Relaxed structures from a DFT study of B at the (10-13)[1-210] symmetric tilt grain boundary in hcp Ru

They can include metastable forms and reference structures, such as a clean host or a free molecule. Learned potentials proposed many of the starting structures, and made any amorphous part.

A bicrystal and its third vector (BRu132), relaxed in r2SCAN:
133
Lattice="8.1123 0 0 4.0562 8.2173 0 0 0 27.0025" pbc="T T T"
Ru 2.029 3.546 0
Ru 4.732 3.548 0
Ru 7.435 3.546 0
Ru 4.732 7.32 0
Ru 7.435 7.317 0
Ru 10.141 7.317 0
Ru 2.028 1.068 1.257
Ru 4.732 1.07 1.256
Ru 7.436 1.068 1.257
Ru 3.379 5.482 1.334
Ru 6.084 5.482 1.334
Ru 8.788 5.483 1.333
Ru 3.38 3.078 2.327
Ru 6.084 3.078 2.327
Ru 8.788 3.078 2.326
Ru 4.732 7.539 2.619
Ru 7.436 7.539 2.619
Ru 10.14 7.539 2.619
Ru 4.732 5.098 3.576
Ru 7.436 5.098 3.577
Ru 10.14 5.098 3.577
Ru 2.028 1.344 3.841
Ru 4.732 1.343 3.842
Ru 7.436 1.344 3.841
Ru 6.084 7.102 4.818
Ru 8.788 7.102 4.818
Ru 11.491 7.102 4.818
Ru 3.38 3.335 5.005
Ru 6.084 3.335 5.005
Ru 8.788 3.336 5.003
Ru 0.676 0.892 6.031
Ru 3.379 0.89 6.035
Ru 6.085 0.89 6.035
Ru 4.732 5.328 6.231
Ru 7.437 5.327 6.232
Ru 10.14 5.327 6.232
Ru 4.732 2.887 7.25
Ru 2.029 2.888 7.253
Ru 7.435 2.888 7.253
Ru 6.083 7.325 7.444
Ru 8.788 7.325 7.441
Ru 11.494 7.325 7.444
Ru 3.382 4.88 8.477
Ru 6.083 4.88 8.477
Ru 8.788 4.883 8.479
Ru 0.676 1.116 8.656
Ru 3.379 1.112 8.661
Ru 6.086 1.112 8.661
Ru 4.732 6.878 9.641
Ru 7.433 6.866 9.635
Ru 10.144 6.866 9.635
Ru 2.027 3.122 9.91
Ru 4.732 3.117 9.899
Ru 7.437 3.122 9.91
Ru 2.013 0.7 10.855
Ru 4.732 0.69 10.86
Ru 7.451 0.7 10.855
Ru 8.788 5.123 11.143
Ru 3.392 5.127 11.152
Ru 6.073 5.127 11.152
Ru 3.386 2.711 12.154
Ru 6.078 2.711 12.154
Ru 8.788 2.716 12.156
Ru 4.733 7.149 12.229
Ru 7.396 7.161 12.188
Ru 10.182 7.161 12.188
Ru 2.031 0.858 13.501
Ru 4.732 0.88 13.501
Ru 7.433 0.858 13.501
Ru 7.393 4.615 13.502
Ru 10.183 4.615 13.502
Ru 4.732 4.653 13.501
B 8.788 6.202 13.5
Ru 3.386 2.709 14.849
Ru 6.078 2.709 14.849
Ru 8.789 2.715 14.847
Ru 4.731 7.15 14.774
Ru 7.396 7.161 14.815
Ru 10.18 7.161 14.815
Ru 6.072 5.126 15.85
Ru 3.391 5.126 15.85
Ru 8.788 5.122 15.859
Ru 2.013 0.699 16.148
Ru 4.732 0.69 16.144
Ru 7.451 0.7 16.148
Ru 2.027 3.122 17.092
Ru 4.732 3.116 17.103
Ru 7.437 3.122 17.092
Ru 4.732 6.878 17.361
Ru 7.433 6.865 17.368
Ru 10.144 6.865 17.368
Ru 0.676 1.116 18.348
Ru 3.378 1.112 18.342
Ru 6.085 1.112 18.342
Ru 3.381 4.879 18.526
Ru 6.082 4.879 18.526
Ru 8.788 4.881 18.524
Ru 6.082 7.325 19.558
Ru 8.788 7.326 19.561
Ru 11.494 7.325 19.558
Ru 7.435 2.887 19.75
Ru 2.029 2.887 19.75
Ru 4.732 2.886 19.753
Ru 4.732 5.328 20.772
Ru 7.437 5.328 20.77
Ru 10.139 5.328 20.77
Ru 0.676 0.891 20.973
Ru 3.379 0.889 20.968
Ru 6.085 0.889 20.969
Ru 3.38 3.335 21.997
Ru 6.084 3.335 21.997
Ru 8.788 3.337 21.999
Ru 6.085 7.101 22.185
Ru 8.789 7.102 22.185
Ru 11.492 7.101 22.185
Ru 2.028 1.345 23.162
Ru 4.732 1.344 23.161
Ru 7.436 1.345 23.162
Ru 4.732 5.098 23.427
Ru 7.437 5.098 23.426
Ru 10.14 5.098 23.426
Ru 4.732 7.539 24.384
Ru 7.436 7.54 24.384
Ru 10.14 7.54 24.384
Ru 3.38 3.078 24.676
Ru 6.084 3.078 24.676
Ru 8.788 3.079 24.677
Ru 2.028 1.068 25.746
Ru 4.732 1.07 25.747
Ru 7.436 1.068 25.746
Ru 3.379 5.482 25.668
Ru 6.084 5.482 25.668
Ru 8.788 5.483 25.669

A bicrystal and its third vector (BRu88), relaxed in r2SCAN:
89
Lattice="5.4082 0 0 1.352 8.2173 0 -0.0001 -0.0001 27.0194" pbc="T T T"
Ru 2.029 3.547 0.001
Ru 4.73 3.548 0.002
Ru 2.028 7.321 0.002
Ru 4.734 7.32 0.001
Ru 2.028 1.074 1.256
Ru 4.733 1.073 1.257
Ru 3.38 5.486 1.334
Ru 6.085 5.485 1.333
Ru 0.677 3.082 2.329
Ru 3.38 3.082 2.327
Ru 2.028 7.542 2.62
Ru 4.732 7.542 2.619
Ru 2.028 5.1 3.577
Ru 4.733 5.101 3.577
Ru 2.028 1.347 3.842
Ru 4.732 1.347 3.842
Ru 3.381 7.106 4.816
Ru 6.084 7.105 4.816
Ru 0.676 3.339 5.005
Ru 3.381 3.339 5.006
Ru 0.677 0.893 6.035
Ru 3.379 0.893 6.034
Ru 2.027 5.33 6.233
Ru 4.733 5.331 6.232
Ru 2.028 2.89 7.254
Ru 4.733 2.89 7.254
Ru 3.38 7.325 7.443
Ru 6.084 7.33 7.439
Ru 3.381 4.883 8.474
Ru 6.084 4.884 8.483
Ru 0.675 1.116 8.66
Ru 3.381 1.116 8.661
Ru 2.03 6.873 9.637
Ru 4.73 6.873 9.635
Ru 2.024 3.128 9.905
Ru 4.736 3.12 9.909
Ru 2.026 0.724 10.849
Ru 4.734 0.691 10.863
Ru 3.38 5.122 11.145
Ru 6.083 5.125 11.148
Ru 0.676 2.708 12.167
Ru 3.38 2.706 12.151
Ru 2.072 7.161 12.193
Ru 4.687 7.162 12.192
Ru 2.027 0.851 13.511
Ru 4.731 0.869 13.511
Ru 2.081 4.607 13.511
Ru 4.679 4.615 13.511
B 6.085 6.201 13.511
Ru 2.071 7.161 14.83
Ru 4.687 7.162 14.83
Ru 0.676 2.708 14.855
Ru 3.38 2.706 14.872
Ru 3.38 5.122 15.878
Ru 6.083 5.125 15.874
Ru 2.026 0.724 16.173
Ru 4.734 0.691 16.159
Ru 2.023 3.128 17.117
Ru 4.736 3.12 17.113
Ru 2.03 6.873 17.385
Ru 4.73 6.873 17.387
Ru 0.675 1.116 18.363
Ru 3.381 1.116 18.361
Ru 3.381 4.882 18.548
Ru 6.084 4.883 18.539
Ru 3.38 7.324 19.579
Ru 6.084 7.329 19.583
Ru 2.028 2.89 19.769
Ru 4.733 2.89 19.769
Ru 2.027 5.33 20.79
Ru 4.733 5.331 20.791
Ru 0.677 0.892 20.988
Ru 3.38 0.892 20.988
Ru 0.676 3.338 22.017
Ru 3.381 3.338 22.017
Ru 3.381 7.106 22.207
Ru 6.084 7.104 22.206
Ru 2.028 1.347 23.18
Ru 4.732 1.347 23.181
Ru 2.028 5.1 23.446
Ru 4.733 5.1 23.446
Ru 2.028 7.542 24.402
Ru 4.732 7.542 24.403
Ru 0.677 3.082 24.693
Ru 3.38 3.082 24.695
Ru 3.38 5.486 25.689
Ru 6.085 5.485 25.689
Ru 2.029 1.074 25.766
Ru 4.733 1.073 25.765

A bicrystal and its third vector (BRu44), relaxed in r2SCAN:
45
Lattice="2.7041 0 0 -1.3521 8.2173 0.0003 0.0001 0.0012 27.0889" pbc="T T T"
Ru 2.028 3.55 0
Ru -0.676 7.321 0
Ru 2.029 1.075 1.255
Ru 0.676 5.485 1.333
Ru 0.676 3.082 2.329
Ru -0.676 7.544 2.617
Ru -0.676 5.104 3.573
Ru 2.028 1.349 3.84
Ru 0.676 7.108 4.814
Ru 0.676 3.34 5.006
Ru 0.676 0.892 6.035
Ru -0.676 5.33 6.228
Ru 2.028 2.891 7.254
Ru 0.676 7.327 7.437
Ru 0.676 4.882 8.478
Ru 0.676 1.113 8.663
Ru -0.676 6.874 9.632
Ru 2.028 3.126 9.904
Ru 2.028 0.732 10.857
Ru 0.676 5.113 11.125
Ru 0.676 2.681 12.171
Ru -0.676 7.147 12.188
Ru 2.028 0.862 13.545
Ru -0.676 4.591 13.544
B 0.676 6.227 13.545
Ru 0.676 2.682 14.918
Ru -0.676 7.149 14.902
Ru 0.676 5.114 15.965
Ru 2.028 0.734 16.233
Ru 2.028 3.128 17.185
Ru -0.676 6.875 17.458
Ru 0.676 1.115 18.427
Ru 0.676 4.884 18.611
Ru 0.676 7.329 19.652
Ru 2.028 2.893 19.836
Ru -0.676 5.333 20.862
Ru 0.676 0.894 21.055
Ru 0.676 3.342 22.083
Ru 0.676 7.11 22.276
Ru 2.028 1.352 23.25
Ru -0.676 5.106 23.517
Ru -0.676 7.546 24.472
Ru 0.676 3.084 24.76
Ru 2.028 1.077 25.834
Ru 0.676 5.487 25.756
